Relaxed structures: P63/mmc GaS(0001) on Pnnm CaBr2(100)

8 cells of GaS(0001) on 3 of CaBr2(100), with [11-20] along [010]; the film is strained by +4.9% and −3.6% in the plane and −0.3% along its normal. The learned potential PET-MAD placed the film on the substrate, for up to three pairs of terminations. DFT then relaxed up to 6 Å on each side of the interface, with the rest of the substrate held and the rest of the film rigid, and the same atoms of each slab alone.

The interface (36 Br, 18 Ca, 48 Ga and 48 S atoms), relaxed in r2SCAN+rVV10:
150
Lattice="0 6.8963 0 -12.9992 0 0 0 0 57.6" pbc="T T F"
Br -8.667 2.898 7.266
Br -4.333 2.898 7.266
Br 0 2.898 7.266
Ca -10.832 3.378 8.979
Ca -6.499 3.378 8.979
Ca -2.166 3.378 8.979
Br -10.834 0.948 10.54
Br -6.501 0.948 10.54
Br -2.168 0.948 10.54
Br -8.666 4.471 10.622
Br -4.333 4.471 10.622
Br 0 4.471 10.622
Ca -8.668 6.867 12.211
Ca -4.335 6.867 12.211
Ca -0.002 6.867 12.211
Br -10.833 5.697 13.704
Br -6.5 5.697 13.704
Br -2.167 5.697 13.704
Br -8.666 2.249 14.031
Br -4.333 2.249 14.031
Br 0 2.249 14.031
Ca -10.833 3.448 15.517
Ca -6.5 3.448 15.517
Ca -2.167 3.448 15.517
Br -8.666 4.648 17.002
Br -4.333 4.648 17.002
Br 0 4.648 17.002
Br -10.833 1.199 17.329
Br -6.5 1.199 17.329
Br -2.167 1.199 17.329
Ca -8.666 0 18.814
Ca -4.333 0 18.814
Ca 0 0 18.814
Br -10.833 5.697 20.3
Br -6.5 5.697 20.3
Br -2.167 5.697 20.3
Br -8.666 2.249 20.627
Br -4.333 2.249 20.627
Br 0 2.249 20.627
Ca -10.828 3.426 22.109
Ca -6.506 3.429 22.109
Ca -2.165 3.43 22.117
Br -10.849 1.07 23.742
Br -12.979 4.498 23.695
Br -8.67 4.462 23.747
Br -4.348 4.506 23.68
Br -6.476 1.096 23.776
Br -2.167 1.182 23.907
Ca -8.662 6.855 25.343
Ca -12.992 6.804 25.39
Ca -4.335 6.79 25.394
Br -2.163 5.851 26.881
Br -6.525 6.214 27.029
Br -10.8 6.354 27.064
S -11.717 1.695 30.326
S -5.211 1.697 30.322
S -8.465 3.423 30.318
S -1.964 3.421 30.328
S -11.726 5.133 30.346
S -5.204 5.141 30.335
S -8.468 6.87 30.324
S -1.96 6.879 30.358
Ga -9.592 1.698 31.387
Ga -3.095 1.706 31.402
Ga -12.847 3.411 31.402
Ga -6.342 3.419 31.388
Ga -9.595 5.144 31.387
Ga -3.089 5.144 31.399
Ga -12.837 6.869 31.403
Ga -6.344 6.867 31.382
Ga -9.594 1.696 33.828
Ga -3.096 1.698 33.835
Ga -12.845 3.417 33.835
Ga -6.344 3.419 33.828
Ga -9.592 5.144 33.828
Ga -3.093 5.143 33.832
Ga -12.842 6.869 33.834
Ga -6.343 6.868 33.825
S -11.714 1.696 34.891
S -5.215 1.696 34.891
S -8.464 3.42 34.891
S -1.965 3.42 34.891
S -11.714 5.144 34.891
S -5.215 5.144 34.891
S -8.464 6.868 34.891
S -1.965 6.868 34.891
S -9.619 1.697 38.04
S -3.12 1.697 38.04
S -12.869 3.421 38.04
S -6.369 3.421 38.04
S -9.619 5.145 38.04
S -3.12 5.145 38.04
S -12.869 6.869 38.04
S -6.369 6.869 38.04
Ga -11.74 1.697 39.104
Ga -5.24 1.697 39.104
Ga -8.49 3.421 39.104
Ga -1.991 3.421 39.104
Ga -11.74 5.145 39.104
Ga -5.24 5.145 39.104
Ga -8.49 6.869 39.104
Ga -1.991 6.869 39.104
Ga -11.739 1.694 41.543
Ga -5.239 1.694 41.543
Ga -8.489 3.418 41.543
Ga -1.99 3.418 41.543
Ga -11.739 5.142 41.543
Ga -5.239 5.142 41.543
Ga -8.489 6.866 41.543
Ga -1.99 6.866 41.543
S -9.618 1.694 42.605
S -3.118 1.694 42.605
S -12.867 3.418 42.605
S -6.368 3.418 42.605
S -9.618 5.142 42.605
S -3.118 5.142 42.605
S -12.867 6.866 42.605
S -6.368 6.866 42.605
S -11.717 1.699 45.756
S -5.217 1.699 45.756
S -8.467 3.423 45.756
S -1.967 3.423 45.756
S -11.717 5.147 45.756
S -5.217 5.147 45.756
S -8.467 6.872 45.756
S -1.967 6.872 45.756
Ga -9.596 1.699 46.817
Ga -3.097 1.699 46.817
Ga -12.846 3.423 46.817
Ga -6.346 3.423 46.817
Ga -9.596 5.147 46.817
Ga -3.097 5.147 46.817
Ga -12.846 6.871 46.817
Ga -6.346 6.871 46.817
Ga -9.599 1.699 49.261
Ga -3.099 1.699 49.261
Ga -12.848 3.424 49.261
Ga -6.349 3.424 49.261
Ga -9.599 5.148 49.261
Ga -3.099 5.148 49.261
Ga -12.848 6.872 49.261
Ga -6.349 6.872 49.261
S -11.72 1.701 50.33
S -5.22 1.701 50.33
S -8.47 3.425 50.33
S -1.97 3.425 50.33
S -11.72 5.149 50.33
S -5.22 5.149 50.33
S -8.47 6.873 50.33
S -1.97 6.873 50.33

The strained slab of P63/mmc GaS(0001) alone (48 Ga and 48 S atoms), relaxed in r2SCAN+rVV10:
96
Lattice="0 6.8963 0 -12.9992 0 0 0 0 33.6" pbc="T T F"
S -11.713 1.698 6.793
S -5.213 1.697 6.794
S -8.463 3.422 6.794
S -1.963 3.421 6.793
S -11.713 5.146 6.794
S -5.213 5.145 6.794
S -8.462 6.87 6.794
S -1.964 6.87 6.794
Ga -9.592 1.696 7.863
Ga -3.093 1.696 7.863
Ga -12.842 3.421 7.862
Ga -6.342 3.42 7.863
Ga -9.592 5.145 7.862
Ga -3.092 5.144 7.862
Ga -12.842 6.87 7.862
Ga -6.342 6.869 7.863
Ga -9.591 1.697 10.307
Ga -3.092 1.697 10.306
Ga -12.841 3.421 10.307
Ga -6.342 3.421 10.307
Ga -9.591 5.145 10.306
Ga -3.092 5.145 10.306
Ga -12.841 6.869 10.306
Ga -6.342 6.869 10.307
S -11.712 1.698 11.368
S -5.212 1.698 11.368
S -8.462 3.422 11.368
S -1.962 3.422 11.368
S -11.712 5.146 11.368
S -5.212 5.146 11.368
S -8.462 6.87 11.368
S -1.962 6.87 11.368
S -9.617 1.699 14.517
S -3.117 1.699 14.517
S -12.866 3.423 14.517
S -6.367 3.423 14.517
S -9.617 5.147 14.517
S -3.117 5.147 14.517
S -12.866 6.871 14.517
S -6.367 6.871 14.517
Ga -11.737 1.699 15.581
Ga -5.238 1.699 15.581
Ga -8.488 3.423 15.581
Ga -1.988 3.423 15.581
Ga -11.737 5.147 15.581
Ga -5.238 5.147 15.581
Ga -8.488 6.871 15.581
Ga -1.988 6.871 15.581
Ga -11.737 1.696 18.02
Ga -5.237 1.696 18.02
Ga -8.487 3.42 18.02
Ga -1.987 3.42 18.02
Ga -11.737 5.144 18.02
Ga -5.237 5.144 18.02
Ga -8.487 6.868 18.02
Ga -1.987 6.868 18.02
S -9.615 1.696 19.082
S -3.115 1.696 19.082
S -12.865 3.42 19.082
S -6.365 3.42 19.082
S -9.615 5.144 19.082
S -3.115 5.144 19.082
S -12.865 6.868 19.082
S -6.365 6.868 19.082
S -11.714 1.701 22.232
S -5.215 1.701 22.232
S -8.464 3.425 22.232
S -1.965 3.425 22.232
S -11.714 5.149 22.232
S -5.215 5.149 22.232
S -8.464 6.874 22.232
S -1.965 6.874 22.232
Ga -9.594 1.701 23.293
Ga -3.094 1.701 23.293
Ga -12.843 3.425 23.293
Ga -6.344 3.425 23.293
Ga -9.594 5.149 23.293
Ga -3.094 5.149 23.293
Ga -12.843 6.873 23.293
Ga -6.344 6.873 23.293
Ga -9.596 1.701 25.738
Ga -3.097 1.701 25.738
Ga -12.846 3.426 25.738
Ga -6.346 3.426 25.738
Ga -9.596 5.15 25.738
Ga -3.097 5.15 25.738
Ga -12.846 6.874 25.738
Ga -6.346 6.874 25.738
S -11.717 1.703 26.807
S -5.217 1.703 26.807
S -8.467 3.427 26.807
S -1.968 3.427 26.807
S -11.717 5.151 26.807
S -5.217 5.151 26.807
S -8.467 6.875 26.807
S -1.968 6.875 26.807
